Relaxed crystal structures

NaLi2BN2 (P-421m), relaxed in r2SCAN:
{"group": "P-42_1m", "cell": {"a": 4.702, "c": 5.97}, "sites": [["Li", "2a", 0, 0, 0], ["Na", "2b", 0, 0, 0.5], ["B", "2c", 0, 0.5, 0.2208], ["Li", "2c", 0, 0.5, 0.8478], ["N", "4e", 0.2016, 0.7016, 0.2062]]}

Li2Mg2BN3 (P-4m2), relaxed in r2SCAN:
{"group": "P-4m2", "cell": {"a": 3.642, "c": 6.993}, "sites": [["B", "1a", 0, 0, 0], ["N", "2e", 0, 0, 0.1909], ["N", "1c", 0.5, 0.5, 0.5], ["Mg", "2g", 0, 0.5, 0.3435], ["Li", "2g", 0, 0.5, 0.7095]]}

Li2CrSiN4 (I-4), relaxed in r2SCAN:
{"group": "I-4", "cell": {"a": 4.561, "c": 8.012}, "sites": [["Cr", "2a", 0, 0, 0], ["Li", "2b", 0, 0, 0.5], ["Si", "2c", 0, 0.5, 0.25], ["Li", "2d", 0, 0.5, 0.75], ["N", "8g", 0.1815, 0.2505, 0.1239]]}

Li4BeCrN4 (I-4), no spin, relaxed in r2SCAN:
{"group": "I-4", "cell": {"a": 4.768, "c": 7.778}, "sites": [["Cr", "2a", 0, 0, 0], ["Be", "2c", 0, 0.5, 0.25], ["Li", "8g", 0.5944, 0.2611, 0.1311], ["N", "8g", 0.1761, 0.2475, 0.1236]]}

Li4MgCrN4 (I-42m), no spin, relaxed in r2SCAN:
{"group": "I-42m", "cell": {"a": 4.509, "c": 9.489}, "sites": [["Cr", "2a", 0, 0, 0], ["Mg", "2b", 0, 0, 0.5], ["Li", "4d", 0, 0.5, 0.25], ["Li", "4e", 0, 0, 0.2522], ["N", "8i", 0.2173, 0.2173, 0.1149]]}

Na3Li3B2N4 (P-4), no spin, relaxed in r2SCAN:
{"group": "P-4", "cell": {"a": 5.055, "c": 5.382}, "sites": [["Li", "1a", 0, 0, 0], ["Na", "1b", 0, 0, 0.5], ["Li", "1c", 0.5, 0.5, 0], ["Li", "1d", 0.5, 0.5, 0.5], ["B", "2g", 0, 0.5, 0.2411], ["Na", "2g", 0, 0.5, 0.7646], ["N", "4h", 0.1986, 0.6754, 0.2351]]}

BeV2N4 (I-4), no spin, relaxed in r2SCAN:
{"group": "I-4", "cell": {"a": 4.279, "c": 8.435}, "sites": [["V", "2a", 0, 0, 0], ["Be", "2b", 0, 0, 0.5], ["V", "2c", 0, 0.5, 0.25], ["N", "8g", 0.2308, 0.2741, 0.1134]]}
